Relaxed structures: Mg3CdGe8

In Mg3CdGe8, every Cd atom was replaced by Li, Ca, Zn or In. Each began in the structure of Mg3CdGe8, and the atoms and the lattice relaxed within its symmetry.

Mg3CdGe8 (R-3m), relaxed in AM05 (VASP):
{"group": "R-3m", "cell": {"a": 7.868, "c": 14.261}, "sites": [["Cd", "3a", 0, 0, 0], ["Ge", "6c", 0, 0, 0.2133], ["Ge", "18h", 0.0032, 0.5016, 0.794], ["Mg", "9e", 0, 0.5, 0]]}

Mg3CdGe8 (R-3m), relaxed in vdW-DF2 (VASP):
{"group": "R-3m", "cell": {"a": 8.38, "c": 14.48}, "sites": [["Cd", "3a", 0, 0, 0], ["Ge", "6c", 0, 0, 0.2229], ["Ge", "18h", 0.0055, 0.5027, 0.7953], ["Mg", "9e", 0, 0.5, 0]]}

Mg3CdGe8 (R-3m), relaxed in HISS (our DFT code):
{"group": "R-3m", "cell": {"a": 7.797, "c": 14.48}, "sites": [["Cd", "3a", 0, 0, 0], ["Ge", "6c", 0, 0, 0.2133], ["Ge", "18h", 0.0044, 0.5022, 0.7974], ["Mg", "9e", 0, 0.5, 0]]}

LiMg3Ge8 (R-3m), relaxed in PBEsol (our DFT code):
{"group": "R-3m", "cell": {"a": 7.844, "c": 13.702}, "sites": [["Ge", "6c", 0, 0, 0.2035], ["Ge", "18h", 0.0004, 0.5002, 0.7902], ["Li", "3a", 0, 0, 0], ["Mg", "9e", 0, 0.5, 0]]}

LiMg3Ge8 (R-3m), relaxed in AM05 (VASP):
{"group": "R-3m", "cell": {"a": 7.876, "c": 13.718}, "sites": [["Ge", "6c", 0, 0, 0.2042], ["Ge", "18h", 0.0004, 0.5002, 0.79], ["Li", "3a", 0, 0, 0], ["Mg", "9e", 0, 0.5, 0]]}

LiMg3Ge8 (R-3m), relaxed in vdW-DF2 (VASP):
{"group": "R-3m", "cell": {"a": 8.336, "c": 13.698}, "sites": [["Ge", "6c", 0, 0, 0.2081], ["Ge", "18h", 0.0018, 0.5009, 0.7879], ["Li", "3a", 0, 0, 0], ["Mg", "9e", 0, 0.5, 0]]}

LiMg3Ge8 (R-3m), relaxed in HSE06 (our DFT code):
{"group": "R-3m", "cell": {"a": 7.858, "c": 13.825}, "sites": [["Ge", "6c", 0, 0, 0.2024], ["Ge", "18h", 0, 0.5, 0.2088], ["Li", "3a", 0, 0, 0], ["Mg", "9e", 0, 0.5, 0]]}

LiMg3Ge8 (R-3m), relaxed in HISS (our DFT code):
{"group": "R-3m", "cell": {"a": 7.798, "c": 13.91}, "sites": [["Ge", "6c", 0, 0, 0.201], ["Ge", "18h", 0.0005, 0.5002, 0.2076], ["Li", "3a", 0, 0, 0], ["Mg", "9e", 0, 0.5, 0]]}

CaMg3Ge8 (R-3m), relaxed in PBEsol (our DFT code):
{"group": "R-3m", "cell": {"a": 7.8, "c": 14.604}, "sites": [["Ca", "3a", 0, 0, 0], ["Ge", "6c", 0, 0, 0.208], ["Ge", "18h", 0.0032, 0.5016, 0.2054], ["Mg", "9e", 0, 0.5, 0]]}

CaMg3Ge8 (R-3m), relaxed in AM05 (VASP):
{"group": "R-3m", "cell": {"a": 7.829, "c": 14.621}, "sites": [["Ca", "3a", 0, 0, 0], ["Ge", "6c", 0, 0, 0.2084], ["Ge", "18h", 0.0033, 0.5016, 0.2056], ["Mg", "9e", 0, 0.5, 0]]}

CaMg3Ge8 (R-3m), relaxed in vdW-DF2 (VASP):
{"group": "R-3m", "cell": {"a": 8.366, "c": 14.45}, "sites": [["Ca", "3a", 0, 0, 0], ["Ge", "6c", 0, 0, 0.2202], ["Ge", "18h", 0.0018, 0.5009, 0.2057], ["Mg", "9e", 0, 0.5, 0]]}

CaMg3Ge8 (R-3m), relaxed in HSE06 (our DFT code):
{"group": "R-3m", "cell": {"a": 7.835, "c": 14.72}, "sites": [["Ca", "3a", 0, 0, 0], ["Ge", "6c", 0, 0, 0.208], ["Ge", "18h", 0.003, 0.5015, 0.2042], ["Mg", "9e", 0, 0.5, 0]]}

CaMg3Ge8 (R-3m), relaxed in HISS (our DFT code):
{"group": "R-3m", "cell": {"a": 7.789, "c": 14.74}, "sites": [["Ca", "3a", 0, 0, 0], ["Ge", "6c", 0, 0, 0.2069], ["Ge", "18h", 0.0029, 0.5015, 0.2035], ["Mg", "9e", 0, 0.5, 0]]}

Mg3ZnGe8 (R-3m), relaxed in PBEsol (our DFT code):
{"group": "R-3m", "cell": {"a": 7.836, "c": 13.771}, "sites": [["Ge", "6c", 0, 0, 0.2099], ["Ge", "18h", 0.0054, 0.5027, 0.79], ["Mg", "9e", 0, 0.5, 0], ["Zn", "3a", 0, 0, 0]]}

Mg3ZnGe8 (R-3m), relaxed in AM05 (VASP):
{"group": "R-3m", "cell": {"a": 7.87, "c": 13.749}, "sites": [["Ge", "6c", 0, 0, 0.2099], ["Ge", "18h", 0.0052, 0.5026, 0.7894], ["Mg", "9e", 0, 0.5, 0], ["Zn", "3a", 0, 0, 0]]}

Mg3ZnGe8 (R-3m), relaxed in vdW-DF2 (VASP):
{"group": "R-3m", "cell": {"a": 8.344, "c": 14.102}, "sites": [["Ge", "6c", 0, 0, 0.2174], ["Ge", "18h", 0.0073, 0.5037, 0.7909], ["Mg", "9e", 0, 0.5, 0], ["Zn", "3a", 0, 0, 0]]}

Mg3ZnGe8 (R-3m), relaxed in HSE06 (our DFT code):
{"group": "R-3m", "cell": {"a": 7.843, "c": 14.016}, "sites": [["Ge", "6c", 0, 0, 0.2102], ["Ge", "18h", 0.0051, 0.5026, 0.7925], ["Mg", "9e", 0, 0.5, 0], ["Zn", "3a", 0, 0, 0]]}

Mg3ZnGe8 (R-3m), relaxed in HISS (our DFT code):
{"group": "R-3m", "cell": {"a": 7.788, "c": 14.053}, "sites": [["Ge", "6c", 0, 0, 0.2097], ["Ge", "18h", 0.0053, 0.5027, 0.7937], ["Mg", "9e", 0, 0.5, 0], ["Zn", "3a", 0, 0, 0]]}

Mg3InGe8 (R-3m), relaxed in PBEsol (our DFT code):
{"group": "R-3m", "cell": {"a": 7.813, "c": 14.548}, "sites": [["Ge", "6c", 0, 0, 0.2141], ["Ge", "18h", 0.0036, 0.5018, 0.7952], ["In", "3a", 0, 0, 0], ["Mg", "9e", 0, 0.5, 0]]}

Mg3InGe8 (R-3m), relaxed in AM05 (VASP):
{"group": "R-3m", "cell": {"a": 7.84, "c": 14.55}, "sites": [["Ge", "6c", 0, 0, 0.2142], ["Ge", "18h", 0.0036, 0.5018, 0.7948], ["In", "3a", 0, 0, 0], ["Mg", "9e", 0, 0.5, 0]]}

Mg3InGe8 (R-3m), relaxed in vdW-DF2 (VASP):
{"group": "R-3m", "cell": {"a": 8.389, "c": 14.723}, "sites": [["Ge", "6c", 0, 0, 0.2245], ["Ge", "18h", 0.0045, 0.5023, 0.7966], ["In", "3a", 0, 0, 0], ["Mg", "9e", 0, 0.5, 0]]}

Mg3InGe8 (R-3m), relaxed in HSE06 (our DFT code):
{"group": "R-3m", "cell": {"a": 7.838, "c": 14.676}, "sites": [["Ge", "6c", 0, 0, 0.2142], ["Ge", "18h", 0.004, 0.502, 0.7967], ["In", "3a", 0, 0, 0], ["Mg", "9e", 0, 0.5, 0]]}

Mg3InGe8 (R-3m), relaxed in HISS (our DFT code):
{"group": "R-3m", "cell": {"a": 7.781, "c": 14.718}, "sites": [["Ge", "6c", 0, 0, 0.2137], ["Ge", "18h", 0.0047, 0.5023, 0.7978], ["In", "3a", 0, 0, 0], ["Mg", "9e", 0, 0.5, 0]]}
